Relaxed structures from a DFT study of these cases:
- bulk wurtzite AlN; stress-free
- bulk CsCl-type IrAl; stress-free
- a shorted capacitor of wurtzite AlN (0001) between IrAl(110) electrodes; 8 cation planes thick, CsCl-type IrAl strained to fit the film, abrupt single-domain model

They can include metastable forms, forms that only their symmetry keeps from distorting, and reference structures, such as a clean host or a free molecule. Many lattices were held, and may come from another functional. Learned potentials proposed many of the starting structures, and made any amorphous part.

A periodic stack of film and electrode (110 Al, 30 Ir and 80 N atoms), relaxed in r2SCAN+rVV10 with its third lattice vector free:
220
Lattice="0 5.3705 0 -15.5034 0 0 1.7257 2.042 30.7336" pbc="T T T"
Al -9.321 0.024 0.005
Al -4.646 2.638 0.008
Al -1.495 2.623 0.006
Al -10.847 2.759 0.038
Al -6.204 5.362 0.009
Al -13.95 2.649 0.07
Al -15.42 5.307 0.086
N -3.077 5.325 1.836
N -1.536 2.649 1.907
N -10.842 2.697 1.917
N -7.731 2.676 1.878
N -4.632 2.662 1.899
N -12.367 5.375 1.908
N -9.305 5.378 1.902
N -6.199 5.356 1.905
N -13.932 2.671 1.957
N 0.039 5.339 1.96
Al -13.919 0.88 2.527
Al -10.837 0.904 2.511
Al -7.741 0.892 2.48
Al -4.625 0.861 2.458
Al -1.539 0.857 2.479
Al 0.01 3.546 2.525
Al -12.388 3.59 2.513
Al -9.275 3.582 2.479
Al -6.185 3.563 2.479
Al -3.082 3.553 2.48
N -13.931 0.878 4.416
N -10.836 0.891 4.401
N -7.737 0.884 4.379
N -4.626 0.87 4.364
N -1.539 0.869 4.382
N -12.385 3.576 4.406
N -9.282 3.572 4.38
N -6.184 3.561 4.376
N -3.082 3.561 4.378
N 0.013 3.555 4.413
Al -13.933 2.671 4.994
Al -10.832 2.68 4.984
Al -7.734 2.672 4.969
Al -4.632 2.661 4.958
Al -1.539 2.658 4.981
Al -3.084 5.347 4.975
Al -12.382 5.361 5
Al -9.284 5.36 4.976
Al -6.182 5.354 4.956
Al 0.014 5.351 4.984
N -13.934 2.671 6.888
N -10.835 2.673 6.878
N -7.734 2.671 6.865
N -4.631 2.667 6.858
N -1.533 2.665 6.876
N -12.384 5.357 6.89
N -9.285 5.356 6.871
N -6.181 5.356 6.856
N -3.081 5.352 6.87
N 0.017 5.355 6.88
Al -7.731 0.879 7.45
Al -6.18 3.565 7.446
Al -13.938 0.88 7.473
Al -10.834 0.883 7.467
Al -4.631 0.878 7.452
Al -1.532 0.877 7.468
Al -12.385 3.565 7.474
Al -9.284 3.566 7.459
Al -3.082 3.561 7.458
Al 0.017 3.565 7.469
N -7.733 0.875 9.344
N -4.63 0.88 9.347
N -6.18 3.564 9.343
N -13.938 0.878 9.369
N -10.837 0.879 9.361
N -1.528 0.881 9.364
N -12.387 3.562 9.368
N -9.288 3.56 9.352
N -3.079 3.566 9.353
N 0.019 3.567 9.366
Al -7.733 2.667 9.924
Al -4.628 2.67 9.934
Al -9.287 5.351 9.934
Al -6.181 5.355 9.93
Al -3.079 5.356 9.941
Al -13.938 2.667 9.959
Al -10.838 2.666 9.953
Al -1.529 2.672 9.952
Al -12.388 5.352 9.954
Al 0.019 5.354 9.964
N -7.733 2.666 11.813
N -4.624 2.674 11.829
N -12.389 5.348 11.85
N -9.288 5.344 11.824
N -6.179 5.358 11.826
N -3.077 5.361 11.835
N -13.938 2.665 11.855
N -10.841 2.661 11.852
N -1.528 2.677 11.85
N 0.02 5.356 11.867
Al -10.834 0.863 12.432
Al -7.742 0.877 12.397
Al -4.626 0.885 12.414
Al -1.534 0.889 12.442
Al -12.393 3.562 12.449
Al -9.28 3.555 12.415
Al -6.185 3.561 12.395
Al -3.078 3.576 12.428
Al -13.928 0.879 12.458
Al 0.024 3.562 12.457
N -9.273 3.536 14.308
N -12.396 3.558 14.348
N -6.192 3.562 14.282
N -3.082 3.592 14.326
N -10.823 6.216 14.327
N -7.751 6.24 14.282
N -4.628 6.265 14.314
N -1.54 6.273 14.339
N 0.028 3.564 14.36
N -13.92 6.248 14.36
Al -6.2 5.358 14.835
Al -10.837 2.646 14.878
Al -7.719 2.643 14.895
Al -4.64 2.698 14.88
Al -1.541 2.694 14.94
Al -9.267 5.316 14.908
Al -3.081 5.376 14.936
Al 0.011 5.37 14.919
Al -13.93 2.658 14.977
Al -12.369 5.344 14.96
N -10.838 2.62 16.743
N -6.211 5.383 16.701
N -7.686 2.619 16.802
N -4.673 2.72 16.777
N -1.556 2.741 16.84
N -9.24 5.245 16.819
N -0.02 5.387 16.794
N -13.933 2.642 16.911
N -12.334 5.344 16.877
N -3.11 5.407 16.86
Al -4.712 6.298 17.282
Al -9.283 3.409 17.367
Al 0.028 3.617 17.413
Al -6.204 3.653 17.385
Al -10.719 6.244 17.408
Al -12.332 3.532 17.514
Al -3.138 3.593 17.492
Al -13.944 6.165 17.494
Al -7.737 6.201 17.507
Al -1.539 6.32 17.492
Ir -9.287 1.633 19.792
Ir -6.494 5.136 19.814
Al -6.55 2.446 19.949
Al -14.288 2.463 19.933
Ir -3.857 3.296 19.947
Ir -14.35 5.147 19.899
Ir -1.34 1.537 19.975
Ir -11.799 3.387 19.971
Al -9.146 4.294 19.961
Al -1.412 4.273 19.982
Al -11.807 6.027 19.964
Al -3.885 6.005 19.967
Al -7.849 6.037 21.839
Al -10.428 2.452 21.911
Al -13.06 4.268 21.927
Al -5.263 4.25 21.892
Al -0.073 6.035 21.944
Ir -13.022 1.562 22.029
Ir -5.277 1.559 21.995
Al -2.67 2.462 21.974
Ir -7.839 3.342 21.974
Ir -0.113 3.36 22.027
Ir -10.401 5.152 21.996
Ir -2.698 5.157 22.07
Al -6.55 2.444 24.044
Ir -11.711 3.359 23.972
Ir -4.02 3.363 24.025
Al -9.125 4.211 24.04
Ir -6.541 5.122 23.995
Ir 1.198 5.151 24.005
Al -11.715 6.015 24.038
Ir -9.138 6.924 23.979
Ir -1.369 6.955 24.032
Al 1.198 2.496 24.055
Al -1.389 4.289 24.078
Al -4.005 6.053 24.071
Al -10.48 2.405 26.04
Al -2.679 2.474 25.982
Al -7.873 6.031 25.953
Ir -12.996 6.944 25.979
Ir -7.797 3.326 26.081
Ir -0.071 3.482 26.085
Al -13.003 4.255 26.07
Ir -10.443 5.031 26.06
Ir -2.741 5.171 26.097
Al -0.005 6.091 26.062
Ir -5.276 6.939 26.119
Al -5.268 4.261 26.203
Ir -9.204 6.757 27.881
Ir -1.306 7.09 27.864
Ir -11.917 3.143 28.057
Ir -3.592 3.211 28.085
Ir -6.931 5.311 28.053
Ir 1.425 5.385 28.066
Al -9.246 3.827 28.234
Al -6.253 2.699 28.274
Al 0.96 2.786 28.34
Al -1.302 4.613 28.265
Al -11.487 5.792 28.344
Al -4.225 5.857 28.276
N -9.109 3.036 30.098
N -1.353 5.476 30.067
N -12.19 2.935 30.232
N -6.049 2.909 30.159
N -2.932 2.9 30.197
N 0.292 2.862 30.177
N -13.757 5.584 30.238
N -7.55 5.648 30.201
N -4.422 5.63 30.159
N -10.724 5.657 30.177
Al -1.334 7.336 30.636
Al -10.638 2.087 30.726
Al -6.004 4.727 30.695
